Relaxed surfaces of CuPt2O6 (Pnnm)

Miller indices refer to the conventional cell with roughly a = 4.5 Å, b = 4.5 Å, c = 9.2 Å. A slab's termination, or an adsorbate's site, needn't be the most stable one. Unless it was free, the lattice is the bulk crystal's, which may come from another functional.

A (110) slab (6 Cu, 36 O and 12 Pt atoms, net moment 17 μB), relaxed in r2SCAN:
54
Lattice="6.3518 0 0 0 9.2853 0 0 0 23.0249" pbc="T T F"
O 0.152 0 7.085
O 0.175 3.053 7.102
O 0.175 6.232 7.102
O 4.487 1.518 8.083
O 4.495 4.643 8.064
O 4.487 7.767 8.083
O 2.087 1.51 8.265
Pt 0.107 1.558 8.304
Cu 0.106 4.643 8.296
O 2.08 4.643 8.285
Pt 0.107 7.727 8.304
O 2.087 7.775 8.265
Cu 3.291 0 8.388
Pt 3.297 3.076 8.383
Pt 3.297 6.209 8.383
O 0.032 0 9.544
O 0.031 3.112 9.556
O 0.031 6.173 9.556
O 3.627 0 10.3
O 3.647 3.122 10.292
O 3.647 6.163 10.292
O 1.493 1.53 11.24
O 1.493 7.755 11.24
O 1.503 4.643 11.275
Cu 0.273 0 11.512
Pt 3.449 1.549 11.512
Pt 0.273 3.082 11.512
Cu 3.449 4.643 11.512
Pt 0.273 6.203 11.512
Pt 3.449 7.737 11.512
O 5.404 1.53 11.784
O 5.394 4.643 11.75
O 5.404 7.755 11.784
O 3.27 0 12.725
O 3.25 3.122 12.733
O 3.25 6.163 12.733
O 0.513 0 13.481
O 0.514 3.112 13.468
O 0.514 6.173 13.468
Cu 3.606 0 14.637
Pt 3.6 3.076 14.642
Pt 3.6 6.209 14.642
Pt 0.438 1.558 14.721
Cu 0.439 4.643 14.729
O 4.817 4.643 14.74
Pt 0.438 7.727 14.721
O 4.811 1.51 14.76
O 4.811 7.775 14.76
O 2.41 1.518 14.942
O 2.41 7.767 14.942
O 2.402 4.643 14.961
O 0.393 0 15.94
O 0.37 3.053 15.923
O 0.37 6.232 15.923

A (110) slab with H2O added as an adsorbate (6 Cu, 2 H, 37 O and 12 Pt atoms, net moment 17.3 μB), relaxed in r2SCAN with the first 30 atoms held:
57
Lattice="6.3518 0 0 0 9.2853 0 0 0 23.0249" pbc="T T F"
O 0.152 0 5.835
O 0.175 3.053 5.852
O 0.175 6.232 5.852
O 4.487 1.518 6.833
O 4.495 4.643 6.814
O 4.487 7.767 6.833
O 2.087 1.51 7.015
Cu 0.106 4.643 7.046
O 2.08 4.643 7.035
O 2.087 7.775 7.015
Cu 3.291 0 7.138
Pt 0.107 1.558 7.054
Pt 3.297 3.076 7.133
Pt 3.297 6.209 7.133
Pt 0.107 7.727 7.054
O 0.032 0 8.294
O 0.031 3.112 8.306
O 0.031 6.173 8.306
O 3.647 3.122 9.042
O 3.647 6.163 9.042
O 3.627 0 9.05
O 1.493 1.53 9.99
O 1.503 4.643 10.025
O 1.493 7.755 9.99
Cu 0.273 0 10.262
Pt 3.449 1.549 10.262
Pt 0.273 3.082 10.262
Cu 3.449 4.643 10.262
Pt 0.273 6.203 10.262
Pt 3.449 7.737 10.262
O 5.406 1.527 10.512
O 5.399 4.644 10.473
O 5.405 7.756 10.546
O 3.274 3.105 11.482
O 3.245 6.172 11.474
O 3.261 9.282 11.472
O 0.568 0.009 12.223
O 0.547 3.114 12.217
O 0.569 6.191 12.214
O 4.834 4.692 13.245
O 4.816 1.539 13.324
Cu 3.593 0.04 13.392
Pt 3.615 3.127 13.445
Pt 3.6 6.248 13.37
Pt 0.437 1.56 13.452
Cu 0.426 4.698 13.467
Pt 0.439 7.753 13.469
O 4.807 7.812 13.472
O 2.401 4.689 13.658
O 2.411 7.79 13.742
O 2.408 1.552 13.752
O 0.358 0.033 14.68
O 0.35 3.13 14.732
O 0.319 6.264 14.665
H 5.814 3.114 15.165
O 4.029 3.23 15.363
H 3.453 2.595 15.808

A (110) slab with NH3 added as an adsorbate (6 Cu, 3 H, 1 N, 36 O and 12 Pt atoms, net moment 17.2 μB), relaxed in r2SCAN with the first 30 atoms held:
58
Lattice="6.3518 0 0 0 9.2853 0 0 0 23.0249" pbc="T T F"
O 0.152 0 5.835
O 0.175 3.053 5.852
O 0.175 6.232 5.852
O 4.487 1.518 6.833
O 4.495 4.643 6.814
O 4.487 7.767 6.833
O 2.087 1.51 7.015
Cu 0.106 4.643 7.046
O 2.08 4.643 7.035
O 2.087 7.775 7.015
Cu 3.291 0 7.138
Pt 0.107 1.558 7.054
Pt 3.297 3.076 7.133
Pt 3.297 6.209 7.133
Pt 0.107 7.727 7.054
O 0.032 0 8.294
O 0.031 3.112 8.306
O 0.031 6.173 8.306
O 3.647 3.122 9.042
O 3.647 6.163 9.042
O 3.627 0 9.05
O 1.493 1.53 9.99
O 1.503 4.643 10.025
O 1.493 7.755 9.99
Cu 0.273 0 10.262
Pt 3.449 1.549 10.262
Pt 0.273 3.082 10.262
Cu 3.449 4.643 10.262
Pt 0.273 6.203 10.262
Pt 3.449 7.737 10.262
O 5.404 1.529 10.543
O 5.398 4.641 10.477
O 5.405 7.757 10.516
O 3.254 0.005 11.469
O 3.231 3.118 11.471
O 3.256 6.171 11.484
O 0.543 3.096 12.213
O 0.549 6.166 12.211
O 0.552 9.28 12.225
O 4.839 4.599 13.3
Pt 3.61 3.035 13.366
Pt 3.616 6.171 13.432
O 4.828 7.763 13.356
Cu 3.605 9.26 13.374
Pt 0.447 1.538 13.47
O 4.818 1.477 13.499
Cu 0.446 4.625 13.484
Pt 0.447 7.711 13.46
O 2.419 1.498 13.737
O 2.41 4.595 13.724
O 2.415 7.75 13.72
O 0.334 3.035 14.676
O 0.334 6.194 14.688
O 0.377 9.256 14.688
N 3.994 6.161 15.444
H 5.031 6.151 15.503
H 3.575 5.344 15.878
H 3.608 7.001 15.865
